Relaxed structures from a DFT study of Ti(CH3NCH2)(N(CH3)2) adsorbed on Si-terminated C49-TiSi2(021) (axes a < c < b)

They can include metastable forms and reference structures, such as a clean host or a free molecule. Learned potentials proposed many of the starting structures, and made any amorphous part.

A slab (C4H11N2Si60Ti31), relaxed in rev-vdW-DF2 with the first 50 atoms held:
108
Lattice="11.7086 0 0 -1.6479 11.592 0 0 0 25" pbc="T T F"
Si 1.822 2.099 6
Si 10.859 4.418 6
Si 8.188 6.736 6
Si 5.517 9.055 6
Si 2.845 11.373 6
Si 8.806 2.053 6.371
Si 6.135 4.371 6.371
Si 3.464 6.689 6.371
Si 0.793 9.008 6.371
Si 9.83 11.326 6.371
Ti 7.108 0.096 7.026
Ti 4.437 2.414 7.026
Ti 1.766 4.732 7.026
Ti -0.906 7.051 7.026
Ti 8.132 9.369 7.026
Ti 11.299 2.226 7.299
Ti 8.627 4.544 7.299
Ti 5.956 6.863 7.299
Ti 3.285 9.181 7.299
Ti 0.614 11.499 7.299
Si 9.6 0.269 7.954
Si 6.929 2.587 7.954
Si 4.258 4.906 7.954
Si 1.586 7.224 7.954
Si -1.085 9.543 7.954
Si 4.876 0.222 8.325
Si 2.205 2.541 8.325
Si -0.466 4.859 8.325
Si 8.571 7.177 8.325
Si 5.9 9.496 8.325
Si 0.732 0.844 9.162
Si 9.77 3.162 9.162
Si 7.098 5.481 9.162
Si 4.427 7.799 9.162
Si 1.756 10.117 9.162
Si 7.717 0.797 9.533
Si 5.045 3.115 9.533
Si 2.374 5.434 9.533
Si -0.297 7.752 9.533
Si 8.74 10.07 9.533
Ti 3.347 1.158 10.188
Ti 0.676 3.477 10.188
Ti 9.713 5.795 10.188
Ti 7.042 8.114 10.188
Ti 4.371 10.432 10.188
Ti 10.209 0.97 10.46
Ti 7.538 3.289 10.46
Ti 4.866 5.607 10.46
Ti 2.195 7.926 10.46
Ti -0.476 10.244 10.46
Si 5.842 1.337 11.137
Si 3.179 3.653 11.13
Si 0.503 5.969 11.122
Si 9.522 8.285 11.143
Si 6.865 10.615 11.133
Si 1.15 1.317 11.511
Si 10.176 3.62 11.499
Si 7.489 5.938 11.494
Si 4.83 8.283 11.508
Si 2.169 10.596 11.523
Si 8.713 1.938 12.333
Si 6.04 4.258 12.329
Si 3.37 6.582 12.312
Si 0.706 8.899 12.31
Si 9.741 11.226 12.32
Si 3.933 1.83 12.813
Si 1.285 4.144 12.795
Si 10.341 6.478 12.768
Si 7.611 8.823 12.84
Si 4.944 11.106 12.807
Ti 11.27 2.177 13.342
Ti 8.605 4.499 13.333
Ti 5.89 6.824 13.328
Ti 3.228 9.127 13.347
Ti 0.572 11.46 13.345
Ti 1.15 6.696 13.527
Ti 10.178 9.019 13.525
Ti 6.468 2.053 13.614
Ti 3.791 4.38 13.604
Ti 7.493 11.326 13.604
Si 8.326 6.993 14.339
Si 4.79 0.13 14.371
Si 2.129 2.452 14.356
Si -0.546 4.647 14.353
Si 5.783 9.411 14.36
Si 6.225 4.485 14.639
Si 3.52 6.805 14.638
Si 9.944 11.406 14.639
Si 8.908 2.156 14.652
Si 0.803 9.106 14.76
Ti -0.967 6.927 15.43
N 8.726 7.049 16.163
H 8.673 9.174 16.257
H 8.678 4.951 16.531
C 0.937 8.8 16.671
N 0.257 7.514 16.791
C 8.415 8.306 16.878
C 8.383 5.893 17.014
H 2 8.723 16.976
H 7.337 8.355 17.114
H 7.295 5.86 17.208
H 0.456 9.598 17.27
H 8.995 8.353 17.815
H 0.139 5.723 17.9
H 1.742 6.507 17.913
C 0.652 6.699 17.927
H 8.906 5.981 17.982
H 0.404 7.198 18.883

A slab (C4H11N2Si60Ti31), relaxed in rev-vdW-DF2 with the first 50 atoms held:
108
Lattice="11.7086 0 0 -1.6479 11.592 0 0 0 25" pbc="T T F"
Si 1.822 2.099 6
Si 10.859 4.418 6
Si 8.188 6.736 6
Si 5.517 9.055 6
Si 2.845 11.373 6
Si 8.806 2.053 6.371
Si 6.135 4.371 6.371
Si 3.464 6.689 6.371
Si 0.793 9.008 6.371
Si 9.83 11.326 6.371
Ti 7.108 0.096 7.026
Ti 4.437 2.414 7.026
Ti 1.766 4.732 7.026
Ti -0.906 7.051 7.026
Ti 8.132 9.369 7.026
Ti 11.299 2.226 7.299
Ti 8.627 4.544 7.299
Ti 5.956 6.863 7.299
Ti 3.285 9.181 7.299
Ti 0.614 11.499 7.299
Si 9.6 0.269 7.954
Si 6.929 2.587 7.954
Si 4.258 4.906 7.954
Si 1.586 7.224 7.954
Si -1.085 9.543 7.954
Si 4.876 0.222 8.325
Si 2.205 2.541 8.325
Si -0.466 4.859 8.325
Si 8.571 7.177 8.325
Si 5.9 9.496 8.325
Si 0.732 0.844 9.162
Si 9.77 3.162 9.162
Si 7.098 5.481 9.162
Si 4.427 7.799 9.162
Si 1.756 10.117 9.162
Si 7.717 0.797 9.533
Si 5.045 3.115 9.533
Si 2.374 5.434 9.533
Si -0.297 7.752 9.533
Si 8.74 10.07 9.533
Ti 3.347 1.158 10.188
Ti 0.676 3.477 10.188
Ti 9.713 5.795 10.188
Ti 7.042 8.114 10.188
Ti 4.371 10.432 10.188
Ti 10.209 0.97 10.46
Ti 7.538 3.289 10.46
Ti 4.866 5.607 10.46
Ti 2.195 7.926 10.46
Ti -0.476 10.244 10.46
Si 5.844 1.335 11.137
Si 3.177 3.654 11.133
Si 0.497 5.956 11.143
Si 9.533 8.293 11.122
Si 6.864 10.616 11.13
Si 1.155 1.31 11.508
Si 10.167 3.613 11.494
Si 7.494 5.947 11.499
Si 4.837 8.279 11.511
Si 2.171 10.594 11.523
Si 8.707 1.942 12.329
Si 6.035 4.262 12.333
Si 3.377 6.587 12.32
Si 0.697 8.906 12.31
Si 9.737 11.217 12.312
Si 3.933 1.82 12.807
Si 1.298 4.139 12.841
Si 10.3 6.513 12.768
Si 7.616 8.809 12.795
Si 4.952 11.106 12.812
Ti 11.269 2.154 13.327
Ti 8.585 4.516 13.334
Ti 5.911 6.827 13.342
Ti 3.251 9.134 13.345
Ti 0.567 11.435 13.347
Ti 1.131 6.708 13.524
Ti 10.161 9.035 13.527
Ti 6.464 2.055 13.614
Ti 3.793 4.375 13.604
Ti 7.497 11.324 13.604
Si -0.614 4.589 14.338
Si 4.796 0.123 14.371
Si 2.138 2.412 14.36
Si 8.372 7.068 14.353
Si 5.822 9.408 14.356
Si 8.906 2.155 14.639
Si 3.526 6.812 14.639
Si 9.936 11.397 14.638
Si 6.223 4.485 14.652
Si 0.887 9.032 14.76
Ti 10.688 6.969 15.431
N -0.616 4.991 16.162
H 1.495 5.237 16.26
H 9.021 4.648 16.53
C 0.57 9.117 16.673
N -0.602 8.256 16.794
C 0.671 4.856 16.878
C 9.995 4.487 17.013
H 0.339 10.156 16.981
H 0.871 3.794 17.109
H 10.115 3.405 17.203
H 1.431 8.757 17.267
H 0.635 5.432 17.818
H 9.358 7.865 17.907
C 10.248 8.516 17.937
H 9.898 9.566 17.935
H 10.009 5.014 17.982
H -0.926 8.334 18.889

A slab (C4H11N2Si60Ti31), relaxed in rev-vdW-DF2 with the first 50 atoms held:
108
Lattice="11.7086 0 0 -1.6479 11.592 0 0 0 25" pbc="T T F"
Si 1.822 2.099 6
Si 10.859 4.418 6
Si 8.188 6.736 6
Si 5.517 9.055 6
Si 2.845 11.373 6
Si 8.806 2.053 6.371
Si 6.135 4.371 6.371
Si 3.464 6.689 6.371
Si 0.793 9.008 6.371
Si 9.83 11.326 6.371
Ti 7.108 0.096 7.026
Ti 4.437 2.414 7.026
Ti 1.766 4.732 7.026
Ti -0.906 7.051 7.026
Ti 8.132 9.369 7.026
Ti 11.299 2.226 7.299
Ti 8.627 4.544 7.299
Ti 5.956 6.863 7.299
Ti 3.285 9.181 7.299
Ti 0.614 11.499 7.299
Si 9.6 0.269 7.954
Si 6.929 2.587 7.954
Si 4.258 4.906 7.954
Si 1.586 7.224 7.954
Si -1.085 9.543 7.954
Si 4.876 0.222 8.325
Si 2.205 2.541 8.325
Si -0.466 4.859 8.325
Si 8.571 7.177 8.325
Si 5.9 9.496 8.325
Si 0.732 0.844 9.162
Si 9.77 3.162 9.162
Si 7.098 5.481 9.162
Si 4.427 7.799 9.162
Si 1.756 10.117 9.162
Si 7.717 0.797 9.533
Si 5.045 3.115 9.533
Si 2.374 5.434 9.533
Si -0.297 7.752 9.533
Si 8.74 10.07 9.533
Ti 3.347 1.158 10.188
Ti 0.676 3.477 10.188
Ti 9.713 5.795 10.188
Ti 7.042 8.114 10.188
Ti 4.371 10.432 10.188
Ti 10.209 0.97 10.46
Ti 7.538 3.289 10.46
Ti 4.866 5.607 10.46
Ti 2.195 7.926 10.46
Ti -0.476 10.244 10.46
Si 5.845 1.341 11.138
Si 0.489 5.96 11.089
Si 9.531 8.309 11.119
Si 6.867 10.61 11.139
Si 3.183 3.667 11.162
Si 1.141 1.298 11.506
Si 10.18 3.628 11.497
Si 7.505 5.956 11.487
Si 4.823 8.26 11.516
Si 2.164 10.596 11.491
Si 8.717 1.935 12.323
Si 6.017 4.27 12.309
Si 0.717 8.903 12.347
Si 9.749 11.205 12.332
Si 3.393 6.607 12.504
Si 10.236 6.489 12.723
Si 3.946 1.853 12.82
Si 1.28 4.15 12.755
Si 7.641 8.793 12.801
Si 4.984 11.135 12.815
Ti 11.249 2.176 13.334
Ti 8.568 4.493 13.285
Ti 5.966 6.836 13.315
Ti 3.26 9.225 13.317
Ti 0.615 11.426 13.344
Ti 0.988 6.664 13.47
Ti 6.485 2.095 13.608
Ti 10.189 8.985 13.607
Ti 7.518 11.325 13.619
Ti 3.822 4.363 13.728
Si 2.026 2.242 14.343
Si 10.947 4.774 14.259
Si 5.831 9.407 14.347
Si 4.834 0.177 14.36
Si 8.499 7.078 14.353
Si 8.911 2.16 14.634
Si 6.275 4.54 14.607
Si 9.972 11.411 14.648
Si 0.984 9.017 14.708
Si 2.957 7.244 14.875
Ti 1.48 4.444 15.447
N 3.476 4.807 15.884
C 3.74 6.204 16.276
H 4.83 6.394 16.368
H 3.857 2.844 16.616
C 4.002 3.892 16.915
H 0.116 1.957 17.142
N 0.595 3.992 17.065
H 5.087 4.059 17.059
H 0.834 6.099 17.113
H 3.283 6.45 17.258
C -0.082 2.885 17.695
H 10.531 3.05 17.718
C 0.396 5.274 17.721
H -0.678 5.518 17.831
H 3.491 4.063 17.881
H 0.259 2.754 18.74
H 0.879 5.308 18.716

A slab (C4H11N2Si60Ti31), relaxed in rev-vdW-DF2 with the first 50 atoms held:
108
Lattice="11.7086 0 0 -1.6479 11.592 0 0 0 25" pbc="T T F"
Si 1.822 2.099 6
Si 10.859 4.418 6
Si 8.188 6.736 6
Si 5.517 9.055 6
Si 2.845 11.373 6
Si 8.806 2.053 6.371
Si 6.135 4.371 6.371
Si 3.464 6.689 6.371
Si 0.793 9.008 6.371
Si 9.83 11.326 6.371
Ti 7.108 0.096 7.026
Ti 4.437 2.414 7.026
Ti 1.766 4.732 7.026
Ti -0.906 7.051 7.026
Ti 8.132 9.369 7.026
Ti 11.299 2.226 7.299
Ti 8.627 4.544 7.299
Ti 5.956 6.863 7.299
Ti 3.285 9.181 7.299
Ti 0.614 11.499 7.299
Si 9.6 0.269 7.954
Si 6.929 2.587 7.954
Si 4.258 4.906 7.954
Si 1.586 7.224 7.954
Si -1.085 9.543 7.954
Si 4.876 0.222 8.325
Si 2.205 2.541 8.325
Si -0.466 4.859 8.325
Si 8.571 7.177 8.325
Si 5.9 9.496 8.325
Si 0.732 0.844 9.162
Si 9.77 3.162 9.162
Si 7.098 5.481 9.162
Si 4.427 7.799 9.162
Si 1.756 10.117 9.162
Si 7.717 0.797 9.533
Si 5.045 3.115 9.533
Si 2.374 5.434 9.533
Si -0.297 7.752 9.533
Si 8.74 10.07 9.533
Ti 3.347 1.158 10.188
Ti 0.676 3.477 10.188
Ti 9.713 5.795 10.188
Ti 7.042 8.114 10.188
Ti 4.371 10.432 10.188
Ti 10.209 0.97 10.46
Ti 7.538 3.289 10.46
Ti 4.866 5.607 10.46
Ti 2.195 7.926 10.46
Ti -0.476 10.244 10.46
Si 5.841 1.335 11.133
Si 3.18 3.649 11.127
Si 0.495 5.97 11.12
Si 6.865 10.614 11.129
Si 9.54 8.303 11.163
Si 1.153 1.306 11.503
Si 10.174 3.615 11.479
Si 7.473 5.912 11.481
Si 4.824 8.283 11.497
Si 2.164 10.591 11.52
Si 8.707 1.93 12.316
Si 6.027 4.242 12.335
Si 3.364 6.575 12.312
Si 0.681 8.895 12.326
Si 9.744 11.221 12.339
Si 3.927 1.82 12.807
Si 1.293 4.136 12.778
Si 10.305 6.478 12.81
Si 7.599 8.801 12.829
Si 4.943 11.1 12.802
Ti 11.262 2.19 13.299
Ti 8.61 4.449 13.308
Ti 5.853 6.812 13.296
Ti 3.234 9.118 13.341
Ti 0.57 11.429 13.366
Ti 1.148 6.668 13.542
Ti 6.465 2.048 13.607
Ti 3.793 4.369 13.608
Ti 7.482 11.337 13.593
Ti 10.123 9.041 13.672
Si 8.234 6.845 14.232
Si -0.558 4.641 14.291
Si 4.801 0.136 14.369
Si 2.125 2.445 14.361
Si 5.784 9.42 14.37
Si 8.906 2.145 14.634
Si 3.541 6.781 14.635
Si 9.927 11.549 14.646
Si 6.258 4.501 14.651
Si 0.887 9.051 14.659
H 8.782 9.308 15.385
Ti -0.925 6.832 15.576
N 8.754 7.244 15.944
C 9.413 8.524 15.864
H 9.745 8.909 16.842
H 7.724 5.82 17.113
C 7.973 6.891 17.135
H 10.364 5.133 17.165
N 0.072 6.715 17.17
H 7.04 7.477 17.165
H 1.604 8.131 17.348
C -0.517 5.538 17.793
H 0.215 4.715 17.892
H 2.028 6.493 17.927
C 1.217 7.245 17.87
H 8.565 7.109 18.038
H 10.759 5.768 18.785
H 0.95 7.535 18.904

A slab (C4H11N2Si60Ti31), relaxed in rev-vdW-DF2 with the first 50 atoms held:
108
Lattice="11.7086 0 0 -1.6479 11.592 0 0 0 25" pbc="T T F"
Si 1.822 2.099 6
Si 10.859 4.418 6
Si 8.188 6.736 6
Si 5.517 9.055 6
Si 2.845 11.373 6
Si 8.806 2.053 6.371
Si 6.135 4.371 6.371
Si 3.464 6.689 6.371
Si 0.793 9.008 6.371
Si 9.83 11.326 6.371
Ti 7.108 0.096 7.026
Ti 4.437 2.414 7.026
Ti 1.766 4.732 7.026
Ti -0.906 7.051 7.026
Ti 8.132 9.369 7.026
Ti 11.299 2.226 7.299
Ti 8.627 4.544 7.299
Ti 5.956 6.863 7.299
Ti 3.285 9.181 7.299
Ti 0.614 11.499 7.299
Si 9.6 0.269 7.954
Si 6.929 2.587 7.954
Si 4.258 4.906 7.954
Si 1.586 7.224 7.954
Si -1.085 9.543 7.954
Si 4.876 0.222 8.325
Si 2.205 2.541 8.325
Si -0.466 4.859 8.325
Si 8.571 7.177 8.325
Si 5.9 9.496 8.325
Si 0.732 0.844 9.162
Si 9.77 3.162 9.162
Si 7.098 5.481 9.162
Si 4.427 7.799 9.162
Si 1.756 10.117 9.162
Si 7.717 0.797 9.533
Si 5.045 3.115 9.533
Si 2.374 5.434 9.533
Si -0.297 7.752 9.533
Si 8.74 10.07 9.533
Ti 3.347 1.158 10.188
Ti 0.676 3.477 10.188
Ti 9.713 5.795 10.188
Ti 7.042 8.114 10.188
Ti 4.371 10.432 10.188
Ti 10.209 0.97 10.46
Ti 7.538 3.289 10.46
Ti 4.866 5.607 10.46
Ti 2.195 7.926 10.46
Ti -0.476 10.244 10.46
Si 5.843 1.341 11.136
Si 3.172 3.659 11.135
Si 9.514 8.269 11.101
Si 6.865 10.62 11.13
Si 0.511 5.986 11.155
Si 1.139 1.323 11.49
Si 10.181 3.611 11.501
Si 7.495 5.937 11.489
Si 4.83 8.275 11.484
Si 2.157 10.586 11.511
Si 8.725 1.925 12.331
Si 6.04 4.252 12.317
Si 3.337 6.59 12.306
Si 9.761 11.217 12.347
Si 0.734 8.941 12.486
Si 10.336 6.47 12.721
Si 3.962 1.873 12.815
Si 1.278 4.174 12.808
Si 7.562 8.815 12.787
Si 4.968 11.129 12.789
Ti 8.595 4.491 13.325
Ti 5.87 6.818 13.289
Ti 3.298 9.166 13.313
Ti 0.602 11.556 13.312
Ti 11.305 2.163 13.351
Ti 10.053 8.959 13.453
Ti 6.498 2.065 13.616
Ti 3.806 4.422 13.601
Ti 7.522 11.311 13.604
Ti 1.147 6.693 13.675
Si 4.813 0.148 14.347
Si -0.631 4.588 14.343
Si 8.21 6.97 14.34
Si 2.159 2.509 14.359
Si 5.786 9.435 14.351
Si 8.952 2.137 14.648
Si 6.23 4.495 14.621
Si 3.575 6.868 14.609
Si 10.059 11.309 14.705
Si 0.283 9.598 14.876
Ti 10.579 6.87 15.29
N 0.745 7.177 15.952
N 8.648 7.003 16.18
C 1.029 8.582 16.316
H 8.603 9.13 16.267
H 2.119 8.755 16.422
H 8.546 4.907 16.546
H 1.139 5.214 16.669
C 8.354 8.265 16.896
C 8.27 5.854 17.029
C 1.286 6.261 16.971
H 2.372 6.43 17.104
H 7.181 5.851 17.219
H 7.282 8.318 17.155
H 0.558 8.861 17.282
H 8.944 8.317 17.828
H 8.791 5.925 17.999
H 0.799 6.431 17.951
